Relaxed structures from a DFT study of interstitial Ir in SiC (P63mc)

They can include metastable forms and reference structures, such as a clean host or a free molecule. Learned potentials proposed many of the starting structures, and made any amorphous part.

A periodic cell (C200IrSi200, charge +1), relaxed in HSE06:
401
Lattice="15.3638 0 0 -7.6819 13.3055 0 0 0 20.1123" pbc="T T T"
C 7.656 7.972 1.827
C -6.149 10.673 1.827
C 6.063 10.692 1.762
C 3.075 0.006 1.882
C 6.145 0.003 1.882
C 9.211 0.004 1.88
C 12.274 0.013 1.871
C 15.358 0.003 1.885
C 1.534 2.663 1.886
C 4.609 2.661 1.881
C 7.679 2.66 1.882
C 10.748 2.665 1.88
C 13.824 2.663 1.883
C -0.003 5.324 1.885
C 3.07 5.323 1.886
C 6.142 5.318 1.882
C 9.211 5.311 1.86
C 12.288 5.32 1.885
C -4.597 7.976 1.868
C -1.536 7.987 1.885
C 1.533 7.986 1.883
C 4.604 7.987 1.885
C -0.007 10.649 1.88
C -3.066 10.657 1.86
C 3.053 10.653 1.871
Si 7.595 9.807 2.293
Si -0.004 1.779 2.511
Si 3.074 1.781 2.508
Si 6.145 1.775 2.51
Si 9.215 1.775 2.509
Si 12.283 1.781 2.506
Si -1.537 4.434 2.511
Si 1.533 4.437 2.512
Si 4.604 4.431 2.508
Si 7.679 4.431 2.506
Si 10.749 4.433 2.507
Si -3.066 7.093 2.502
Si 0 7.098 2.511
Si 3.067 7.098 2.511
Si 6.139 7.09 2.496
Si 9.219 7.08 2.465
Si -4.595 9.765 2.465
Si -1.537 9.763 2.507
Si 1.526 9.761 2.506
Si 4.586 9.77 2.485
Si -6.143 12.427 2.496
Si -3.07 12.423 2.506
Si -0.003 12.421 2.509
Si 3.063 12.424 2.505
Si 6.123 12.432 2.485
C 7.291 9.983 4.116
Ir 8.853 9.082 4.29
C 0 1.784 4.405
C 3.083 1.801 4.403
C 6.147 1.774 4.406
C 9.218 1.771 4.405
C 12.287 1.786 4.401
C -1.531 4.431 4.405
C 1.533 4.437 4.406
C 4.591 4.413 4.403
C 7.681 4.423 4.408
C 10.764 4.415 4.407
C 6.082 7.022 4.408
C 9.277 6.984 4.386
C -3.034 7.074 4.402
C 0.007 7.094 4.405
C 3.064 7.092 4.405
C -4.483 9.763 4.386
C -1.514 9.76 4.407
C 1.524 9.756 4.401
C 4.551 9.755 4.394
C -3.063 12.426 4.408
C 0.003 12.42 4.405
C 3.067 12.422 4.402
C -6.113 12.511 4.408
C 6.118 12.47 4.394
Si -0.012 0.024 5.033
Si 6.158 0.005 5.032
Si 9.216 0.001 5.028
Si 12.269 0.029 5.027
Si 3.115 0.062 5.035
Si 7.684 2.648 5.032
Si -1.537 2.663 5.027
Si 1.536 2.669 5.029
Si 4.613 2.659 5.032
Si 10.755 2.65 5.03
Si -3.061 5.3 5.031
Si 0.001 5.322 5.028
Si 3.066 5.319 5.029
Si 6.114 5.255 5.035
Si -1.512 7.985 5.031
Si 1.534 7.983 5.027
Si 4.582 7.982 5.033
Si 0.01 10.649 5.03
Si 3.037 10.649 5.027
Si 9.235 5.256 5.055
Si -4.503 7.922 5.097
Si -3.007 10.663 5.055
Si 5.985 10.737 5.061
Si 7.584 7.596 5.24
Si -5.859 10.923 5.24
C 0.001 0.005 6.916
C 3.088 0.009 6.926
C 6.152 0 6.92
C 12.291 0 6.915
C -1.535 2.66 6.914
C 1.539 2.661 6.915
C 4.613 2.659 6.918
C 7.685 2.655 6.92
C 10.759 2.654 6.917
C -3.069 5.317 6.917
C 0.002 5.321 6.914
C 3.074 5.32 6.915
C 6.145 5.305 6.926
C 9.223 5.305 6.938
C -4.589 7.972 6.946
C -1.53 7.983 6.917
C 1.538 7.982 6.914
C 4.605 7.98 6.916
C -3.055 10.65 6.938
C 0.008 10.645 6.917
C 3.073 10.644 6.915
C 6.146 10.644 6.926
C 1.54 13.304 6.916
C 7.662 7.921 7.03
C -6.101 10.693 7.03
Si 13.825 0.891 7.548
Si 0.002 3.548 7.545
Si 3.075 3.547 7.547
Si 12.294 3.542 7.549
Si -1.531 6.206 7.548
Si 1.538 6.208 7.545
Si 0.007 8.871 7.549
Si 3.068 8.87 7.548
Si 9.228 8.865 7.548
Si 1.542 0.893 7.551
Si 4.623 0.894 7.557
Si 7.688 0.884 7.551
Si 10.756 0.884 7.55
Si 6.146 3.533 7.557
Si 9.225 3.529 7.56
Si 7.68 6.148 7.623
Si 4.607 6.202 7.551
Si 10.763 6.188 7.569
Si -3.05 8.873 7.569
Si 6.125 8.866 7.569
Si -1.516 11.536 7.56
Si 1.54 11.532 7.55
Si 4.601 11.536 7.56
Si -4.557 11.564 7.623
Si 7.675 11.552 7.569
C 1.541 0.885 9.441
C 4.616 0.888 9.445
C 7.686 0.885 9.44
C 10.757 0.884 9.439
C 13.829 0.887 9.437
C 0.002 3.547 9.435
C 3.076 3.547 9.437
C 6.148 3.542 9.444
C 9.222 3.539 9.446
C 12.293 3.546 9.438
C -1.535 6.208 9.437
C 1.539 6.208 9.435
C 4.613 6.206 9.44
C 0.003 8.87 9.438
C 3.074 8.869 9.437
C 6.144 8.871 9.449
C 9.223 8.868 9.438
C -1.527 11.533 9.446
C 1.54 11.531 9.439
C 4.609 11.532 9.443
C 7.68 11.533 9.449
C 7.684 6.184 9.484
C 10.756 6.203 9.45
C -3.067 8.872 9.45
C -4.586 11.542 9.484
Si 0.001 0.004 10.065
Si 3.081 0.011 10.08
Si 6.152 0.001 10.067
Si 12.293 0.001 10.063
Si -1.533 2.661 10.06
Si 1.538 2.662 10.061
Si 4.61 2.661 10.066
Si 7.684 2.655 10.067
Si 10.759 2.656 10.064
Si -3.067 5.318 10.065
Si 0.003 5.321 10.059
Si 3.073 5.32 10.061
Si 6.14 5.31 10.08
Si 9.227 5.307 10.083
Si -4.605 7.981 10.067
Si -1.53 7.981 10.065
Si 1.538 7.981 10.06
Si 4.607 7.98 10.065
Si 7.684 7.978 10.067
Si -6.14 10.645 10.067
Si -3.055 10.645 10.083
Si 0.007 10.643 10.064
Si 3.073 10.643 10.063
Si 6.144 10.645 10.07
Si 1.539 13.304 10.062
C 0.002 0.002 11.946
C 6.148 0 11.948
C 9.22 -0.001 11.944
C 12.293 0 11.944
C -1.534 2.661 11.942
C 1.537 2.662 11.944
C 4.609 2.661 11.948
C 7.683 2.659 11.948
C 10.757 2.659 11.946
C -3.07 5.32 11.946
C 0.001 5.321 11.943
C 3.073 5.321 11.944
C -4.607 7.982 11.947
C -1.533 7.982 11.946
C 1.537 7.982 11.942
C 4.609 7.981 11.946
C 7.683 7.982 11.947
C -6.144 10.644 11.947
C 0.003 10.643 11.946
C 3.073 10.643 11.944
C 6.146 10.644 11.948
C 3.075 0.005 11.956
C 6.142 5.318 11.956
C 9.223 5.317 11.958
C -3.066 10.643 11.958
Si 0.001 1.776 12.573
Si 3.073 1.778 12.579
Si 6.145 1.774 12.577
Si 9.22 1.773 12.575
Si 12.294 1.775 12.572
Si -1.533 4.434 12.574
Si 1.536 4.435 12.574
Si 4.606 4.433 12.579
Si 7.682 4.432 12.579
Si 10.76 4.432 12.579
Si -3.07 7.095 12.575
Si 0.002 7.094 12.574
Si 3.072 7.094 12.573
Si 6.145 7.095 12.575
Si 9.22 7.095 12.576
Si -4.607 9.757 12.576
Si -1.531 9.755 12.579
Si 1.537 9.755 12.572
Si 4.608 9.756 12.573
Si 7.683 9.757 12.574
Si -6.145 12.42 12.575
Si -3.07 12.42 12.579
Si 0.002 12.418 12.575
Si 3.073 12.418 12.572
Si 6.146 12.42 12.573
C 0 1.777 14.462
C 3.071 1.778 14.466
C 6.144 1.775 14.465
C 9.218 1.775 14.463
C 12.292 1.777 14.459
C -1.535 4.436 14.463
C 1.535 4.436 14.464
C 4.605 4.435 14.466
C 7.681 4.435 14.466
C 10.757 4.435 14.465
C -3.072 7.096 14.463
C 0 7.095 14.463
C 3.07 7.095 14.462
C 6.144 7.096 14.462
C 9.219 7.096 14.463
C -4.609 9.757 14.463
C -1.535 9.756 14.465
C 1.534 9.755 14.459
C 4.607 9.757 14.459
C 7.681 9.758 14.46
C -6.146 12.42 14.462
C -3.073 12.42 14.466
C -0.001 12.418 14.463
C 3.072 12.419 14.46
C 6.145 12.421 14.459
Si -0.001 0.004 15.079
Si 3.072 0.003 15.082
Si 6.145 0.001 15.084
Si 9.217 0.001 15.082
Si 12.29 0.005 15.076
Si -1.537 2.663 15.083
Si 1.535 2.663 15.086
Si 4.607 2.662 15.086
Si 7.681 2.661 15.084
Si 10.755 2.662 15.082
Si -3.071 5.322 15.084
Si 0 5.323 15.085
Si 3.07 5.322 15.086
Si 6.142 5.322 15.082
Si 9.219 5.321 15.081
Si -4.608 7.983 15.081
Si -1.536 7.982 15.084
Si 1.535 7.983 15.083
Si 4.605 7.983 15.079
Si 7.681 7.983 15.078
Si -6.146 10.645 15.078
Si -3.071 10.644 15.081
Si 0 10.644 15.082
Si 3.068 10.643 15.076
Si 6.143 10.646 15.075
C -0.003 0.006 16.962
C 3.071 0.005 16.964
C 6.144 0.002 16.967
C 9.215 0.002 16.966
C 12.287 0.009 16.956
C -1.538 2.664 16.969
C 1.534 2.664 16.971
C 4.607 2.663 16.971
C 7.679 2.662 16.967
C 10.753 2.663 16.966
C -3.073 5.323 16.969
C -0.002 5.323 16.971
C 3.069 5.323 16.971
C 6.14 5.322 16.964
C 9.218 5.321 16.963
C -4.609 7.983 16.965
C -1.537 7.983 16.969
C 1.533 7.984 16.969
C 4.603 7.983 16.962
C 7.679 7.983 16.961
C -6.147 10.647 16.961
C -3.072 10.645 16.963
C -0.003 10.644 16.966
C 3.063 10.644 16.956
C 6.138 10.649 16.957
Si 1.534 0.889 17.594
Si 4.608 0.889 17.594
Si 7.679 0.889 17.594
Si 10.75 0.891 17.59
Si 13.824 0.89 17.591
Si -0.002 3.55 17.598
Si 3.07 3.55 17.598
Si 6.143 3.549 17.594
Si 9.216 3.547 17.59
Si 12.289 3.549 17.595
Si -1.538 6.21 17.597
Si 1.534 6.211 17.598
Si 4.606 6.21 17.594
Si 7.679 6.205 17.581
Si 10.754 6.209 17.59
Si -3.073 8.872 17.59
Si -0.002 8.872 17.595
Si 3.069 8.872 17.591
Si 6.138 8.871 17.577
Si 9.217 8.871 17.584
Si -4.607 11.537 17.581
Si -1.536 11.534 17.59
Si 1.531 11.534 17.59
Si 4.592 11.541 17.568
Si 7.678 11.538 17.577
C 4.575 11.551 19.442
C 1.533 0.889 19.488
C 4.608 0.89 19.487
C 7.677 0.89 19.486
C 10.745 0.894 19.482
C 13.822 0.89 19.485
C -0.003 3.55 19.491
C 3.07 3.55 19.49
C 6.142 3.548 19.487
C 9.214 3.545 19.479
C 12.288 3.549 19.488
C -1.539 6.211 19.491
C 1.533 6.211 19.491
C 4.606 6.211 19.488
C 7.677 6.199 19.466
C 10.752 6.207 19.481
C -3.072 8.874 19.481
C -0.003 8.873 19.488
C 3.068 8.874 19.485
C 6.134 8.875 19.463
C 9.216 8.872 19.475
C -4.602 11.541 19.466
C -1.536 11.537 19.479
C 1.526 11.536 19.482
C 7.672 11.539 19.463
Si 6.103 10.669 20.028
Si 3.073 0.004 20.102
Si 6.144 0.003 20.105
Si 9.212 0.004 20.103
Si 12.278 0.007 20.094
Si 15.358 0.002 20.101
Si 1.533 2.663 20.109
Si 4.607 2.662 20.106
Si 7.679 2.662 20.105
Si 10.749 2.664 20.104
Si 13.824 2.663 20.107
Si -0.003 5.324 20.109
Si 3.07 5.324 20.109
Si 6.142 5.32 20.102
Si 9.214 5.315 20.089
Si 12.288 5.322 20.106
Si -4.607 7.982 20.091
Si -1.538 7.986 20.106
Si 1.533 7.986 20.107
Si 4.605 7.987 20.101
Si 7.67 7.972 20.061
Si -0.005 10.648 20.104
Si -6.141 10.661 20.061
Si -3.069 10.652 20.089
Si 3.06 10.652 20.094

A periodic cell (C200IrSi200, net moment 1 μB), relaxed in HSE06:
401
Lattice="15.3638 0 0 -7.6819 13.3055 0 0 0 20.1123" pbc="T T T"
Si 1.534 2.66 -0.001
Si -0.003 5.322 -0.001
Si 3.071 5.322 -0.001
C 7.659 7.946 1.821
C 6.089 10.672 1.812
C 3.077 0.003 1.884
C 6.148 0.003 1.881
C 9.215 0.001 1.881
C 12.283 0.002 1.879
C 15.359 0.002 1.887
C 1.534 2.66 1.887
C 4.609 2.658 1.88
C 7.681 2.657 1.88
C 10.753 2.657 1.88
C 13.825 2.659 1.884
C -0.004 5.322 1.886
C 3.069 5.321 1.886
C 6.14 5.311 1.879
C 9.215 5.297 1.853
C 12.289 5.316 1.884
C -4.592 7.971 1.86
C -1.536 7.987 1.886
C 1.531 7.985 1.884
C 4.6 7.985 1.885
C -0.004 10.649 1.879
C 3.055 10.648 1.875
C -3.058 10.658 1.856
C 9.201 10.66 1.859
Si 7.587 9.742 2.411
Si -0.004 1.774 2.513
Si 3.075 1.778 2.51
Si 6.147 1.774 2.511
Si 9.217 1.772 2.51
Si 12.287 1.772 2.51
Si -1.539 4.432 2.512
Si 1.533 4.435 2.513
Si 4.605 4.429 2.509
Si 7.68 4.429 2.506
Si 10.75 4.428 2.509
Si -3.07 7.092 2.501
Si -0.002 7.097 2.513
Si 3.065 7.096 2.512
Si 6.135 7.086 2.496
Si 9.218 7.069 2.469
Si -4.588 9.765 2.478
Si -1.536 9.766 2.512
Si 1.527 9.761 2.51
Si 4.588 9.765 2.507
Si -6.144 12.422 2.502
Si -3.066 12.422 2.51
Si 0 12.421 2.511
Si 3.066 12.419 2.509
Si 6.135 12.416 2.5
C 7.191 9.615 4.234
Ir 9.04 9.082 4.278
C -0.006 1.784 4.406
C 3.087 1.811 4.404
C 6.15 1.78 4.406
C 9.22 1.771 4.406
C 12.293 1.769 4.404
C -1.533 4.427 4.405
C 1.529 4.435 4.406
C 4.591 4.416 4.403
C 7.675 4.414 4.405
C 10.764 4.405 4.407
C 9.239 6.946 4.367
C 6.05 7.011 4.396
C -3.032 7.068 4.399
C 0 7.094 4.406
C 3.046 7.088 4.405
C -4.402 9.798 4.394
C -1.502 9.768 4.41
C 1.514 9.756 4.404
C 4.508 9.761 4.406
C -3.046 12.446 4.411
C 0.008 12.424 4.407
C 3.066 12.422 4.405
C 6.138 12.423 4.402
C -6.11 12.551 4.402
Si 6.165 0.016 5.031
Si 9.221 0.004 5.029
Si 12.285 0.003 5.026
Si 15.35 0.02 5.032
Si 3.123 0.071 5.033
Si 10.761 2.645 5.028
Si 1.534 2.667 5.027
Si 4.616 2.667 5.03
Si 7.685 2.651 5.029
Si 13.826 2.661 5.027
Si -0.003 5.322 5.027
Si 3.063 5.318 5.026
Si 6.12 5.265 5.03
Si 9.225 5.264 5.041
Si 12.297 5.298 5.027
Si -1.518 7.992 5.028
Si 1.525 7.984 5.027
Si 4.564 7.985 5.023
Si 0.011 10.652 5.031
Si 3.023 10.651 5.031
Si 6.013 10.658 5.046
Si -4.5 7.91 5.104
Si -2.99 10.684 5.064
Si 7.511 7.773 5.151
Si -5.857 10.956 5.205
C 0 0.009 6.917
C 3.091 0.017 6.925
C 6.157 0.007 6.922
C 9.222 0.002 6.918
C 12.292 0 6.916
C -1.536 2.662 6.915
C 1.539 2.664 6.915
C 4.615 2.665 6.918
C 7.686 2.659 6.919
C 10.758 2.656 6.917
C -3.071 5.318 6.916
C -0.001 5.323 6.914
C 3.071 5.322 6.914
C 6.143 5.311 6.92
C 9.221 5.309 6.93
C -1.532 7.987 6.917
C 1.534 7.985 6.915
C 4.6 7.984 6.913
C 0.008 10.65 6.921
C 3.067 10.649 6.921
C 6.139 10.648 6.928
C -3.046 10.66 6.948
C -4.586 7.972 6.953
C 7.651 7.95 6.982
C -6.103 10.709 7.013
Si 1.542 0.894 7.548
Si 10.758 0.886 7.547
Si 13.826 0.891 7.546
Si 0.001 3.55 7.543
Si 3.075 3.55 7.545
Si 12.293 3.545 7.546
Si -1.535 6.21 7.544
Si 1.536 6.21 7.543
Si 4.607 6.207 7.544
Si 0.004 8.875 7.548
Si 3.066 8.873 7.545
Si 9.22 8.877 7.519
Si 4.625 0.899 7.555
Si 7.69 0.89 7.551
Si 6.149 3.543 7.552
Si 9.223 3.538 7.554
Si 7.679 6.177 7.581
Si 10.758 6.192 7.563
Si -3.053 8.881 7.566
Si 6.124 8.873 7.563
Si -1.514 11.542 7.565
Si 1.539 11.536 7.553
Si 4.603 11.536 7.555
Si -4.56 11.568 7.612
Si 7.674 11.551 7.56
C 1.541 0.888 9.44
C 4.617 0.892 9.445
C 7.687 0.889 9.441
C 10.758 0.887 9.439
C 13.829 0.889 9.437
C 0.002 3.549 9.435
C 3.075 3.549 9.436
C 6.149 3.547 9.442
C 9.222 3.544 9.443
C 12.293 3.548 9.437
C -1.536 6.211 9.436
C 1.537 6.21 9.435
C 4.611 6.209 9.437
C 10.756 6.205 9.448
C 0.002 8.873 9.439
C 3.072 8.872 9.437
C 6.14 8.874 9.448
C 9.219 8.873 9.423
C 1.539 11.534 9.443
C 4.607 11.534 9.443
C 7.678 11.536 9.446
C 7.684 6.197 9.459
C -3.067 8.877 9.45
C -4.587 11.546 9.479
C -1.524 11.538 9.452
Si 0.001 0.004 10.062
Si 3.081 0.013 10.076
Si 6.153 0.005 10.068
Si 9.222 0.002 10.062
Si 12.292 0.002 10.061
Si -1.534 2.662 10.058
Si 1.538 2.664 10.059
Si 4.612 2.665 10.063
Si 7.685 2.66 10.064
Si 10.758 2.659 10.061
Si -3.069 5.321 10.062
Si 0.001 5.323 10.057
Si 3.073 5.323 10.057
Si 6.144 5.319 10.067
Si 9.222 5.315 10.071
Si -4.609 7.986 10.057
Si -1.532 7.984 10.063
Si 1.537 7.984 10.058
Si 4.606 7.983 10.062
Si 7.684 7.984 10.056
Si -6.141 10.647 10.058
Si -3.057 10.649 10.08
Si 0.007 10.646 10.066
Si 3.073 10.645 10.062
Si 6.143 10.647 10.066
C 0.002 0.003 11.945
C 6.148 0.003 11.95
C 9.22 0.001 11.946
C 12.293 0.001 11.944
C -1.534 2.662 11.943
C 1.537 2.663 11.944
C 4.609 2.664 11.947
C 7.683 2.662 11.947
C 10.757 2.661 11.945
C -3.07 5.322 11.945
C 0.001 5.323 11.942
C 3.072 5.323 11.943
C 6.144 5.322 11.948
C -4.609 7.985 11.942
C -1.534 7.983 11.946
C 1.537 7.983 11.943
C 4.608 7.983 11.945
C 7.683 7.984 11.941
C -6.144 10.645 11.943
C 0.003 10.644 11.948
C 3.073 10.644 11.945
C 6.145 10.646 11.947
C 3.075 0.007 11.955
C 9.221 5.32 11.951
C -3.066 10.645 11.957
Si 0.001 1.776 12.573
Si 3.073 1.779 12.578
Si 6.146 1.777 12.576
Si 9.22 1.775 12.574
Si 12.293 1.775 12.572
Si -1.534 4.436 12.573
Si 1.536 4.437 12.572
Si 4.607 4.436 12.575
Si 7.682 4.435 12.575
Si 10.758 4.434 12.574
Si -3.072 7.097 12.572
Si 0.001 7.096 12.573
Si 3.072 7.096 12.572
Si 6.146 7.097 12.571
Si 9.219 7.097 12.571
Si -4.608 9.758 12.573
Si -1.532 9.756 12.579
Si 1.538 9.756 12.574
Si 4.609 9.757 12.573
Si 7.683 9.758 12.571
Si -6.144 12.42 12.573
Si -3.07 12.422 12.579
Si 0.002 12.419 12.575
Si 3.074 12.419 12.572
Si 6.147 12.42 12.573
C 0 1.776 14.463
C 3.072 1.777 14.466
C 6.144 1.776 14.464
C 9.219 1.775 14.463
C 12.292 1.776 14.46
C -1.535 4.435 14.463
C 1.535 4.436 14.463
C 4.606 4.435 14.463
C 7.681 4.435 14.462
C 10.757 4.435 14.462
C -3.073 7.096 14.461
C 0 7.095 14.463
C 3.071 7.095 14.462
C 6.145 7.097 14.46
C 9.218 7.097 14.46
C -4.609 9.758 14.462
C -1.535 9.756 14.466
C 1.536 9.756 14.462
C 4.608 9.757 14.461
C 7.682 9.758 14.46
C -6.146 12.419 14.462
C -3.073 12.42 14.466
C 0 12.419 14.464
C 3.073 12.419 14.461
C 6.146 12.42 14.461
Si 0 0.002 15.082
Si 3.072 0.002 15.084
Si 6.146 0.002 15.084
Si 9.219 0.001 15.083
Si 12.291 0.002 15.08
Si -1.536 2.662 15.084
Si 1.535 2.663 15.086
Si 4.608 2.662 15.086
Si 7.681 2.661 15.083
Si 10.756 2.661 15.082
Si -3.072 5.322 15.083
Si 0 5.322 15.086
Si 3.071 5.322 15.085
Si 6.143 5.322 15.081
Si 9.219 5.321 15.079
Si -4.609 7.983 15.081
Si -1.536 7.982 15.084
Si 1.535 7.983 15.084
Si 4.607 7.982 15.08
Si 7.682 7.983 15.08
Si -6.146 10.645 15.081
Si -3.072 10.645 15.082
Si 0.001 10.644 15.083
Si 3.071 10.643 15.08
Si 6.144 10.645 15.079
C -0.001 0.003 16.965
C 3.071 0.002 16.967
C 6.145 0.002 16.966
C 9.217 0 16.966
C 12.289 0.004 16.961
C -1.537 2.661 16.969
C 1.535 2.662 16.971
C 4.607 2.661 16.969
C 7.68 2.66 16.965
C 10.755 2.66 16.965
C -3.072 5.321 16.967
C -0.001 5.322 16.971
C 3.07 5.322 16.97
C 6.141 5.32 16.962
C 9.219 5.319 16.96
C -4.609 7.982 16.964
C -1.537 7.982 16.968
C 1.534 7.982 16.969
C 4.604 7.981 16.963
C 7.68 7.982 16.962
C -6.147 10.645 16.963
C -3.073 10.645 16.964
C -0.001 10.644 16.966
C 3.067 10.643 16.961
C 6.141 10.646 16.96
Si 1.535 0.887 17.598
Si 4.608 0.887 17.596
Si 7.681 0.887 17.595
Si 10.753 0.887 17.594
Si 13.826 0.887 17.596
Si -0.002 3.548 17.6
Si 3.071 3.548 17.599
Si 6.144 3.547 17.594
Si 9.218 3.544 17.59
Si 12.29 3.548 17.596
Si -1.538 6.209 17.599
Si 1.534 6.209 17.599
Si 4.607 6.209 17.596
Si 7.68 6.202 17.583
Si 10.754 6.207 17.591
Si -3.073 8.871 17.592
Si -0.002 8.871 17.597
Si 3.07 8.87 17.595
Si 6.14 8.87 17.585
Si 9.217 8.87 17.591
Si -4.61 11.533 17.59
Si -1.536 11.533 17.591
Si 1.533 11.532 17.593
Si 4.6 11.535 17.582
Si 7.679 11.533 17.587
C 1.534 0.886 19.49
C 4.608 0.886 19.487
C 7.68 0.887 19.485
C 10.751 0.888 19.484
C 13.824 0.887 19.488
C -0.002 3.548 19.491
C 3.071 3.547 19.491
C 6.144 3.544 19.484
C 9.217 3.539 19.476
C 12.289 3.546 19.487
C -1.539 6.21 19.491
C 1.534 6.209 19.491
C 4.607 6.209 19.488
C 7.679 6.193 19.463
C 10.753 6.204 19.478
C -3.071 8.873 19.479
C -0.002 8.872 19.488
C 3.068 8.871 19.486
C 6.136 8.871 19.469
C 9.216 8.868 19.479
C -4.608 11.534 19.477
C -1.533 11.536 19.477
C 1.53 11.533 19.483
C 4.588 11.54 19.461
C 7.673 11.535 19.473
Si 3.074 -0.001 20.108
Si 6.146 0.001 20.106
Si 9.216 0 20.106
Si 12.284 0 20.104
Si 4.609 2.659 20.107
Si 7.681 2.658 20.105
Si 10.752 2.659 20.106
Si 13.824 2.66 20.11
Si 6.144 5.317 20.103
Si 9.215 5.309 20.089
Si 12.287 5.32 20.108
Si -4.606 7.98 20.095
Si -1.539 7.986 20.11
Si 1.533 7.985 20.11
Si 4.606 7.986 20.107
Si 7.672 7.965 20.073
Si -0.003 10.647 20.106
Si 3.064 10.648 20.102
Si -6.15 10.651 20.091
Si -3.067 10.651 20.093
Si 6.12 10.656 20.067
Si 7.678 13.303 20.108
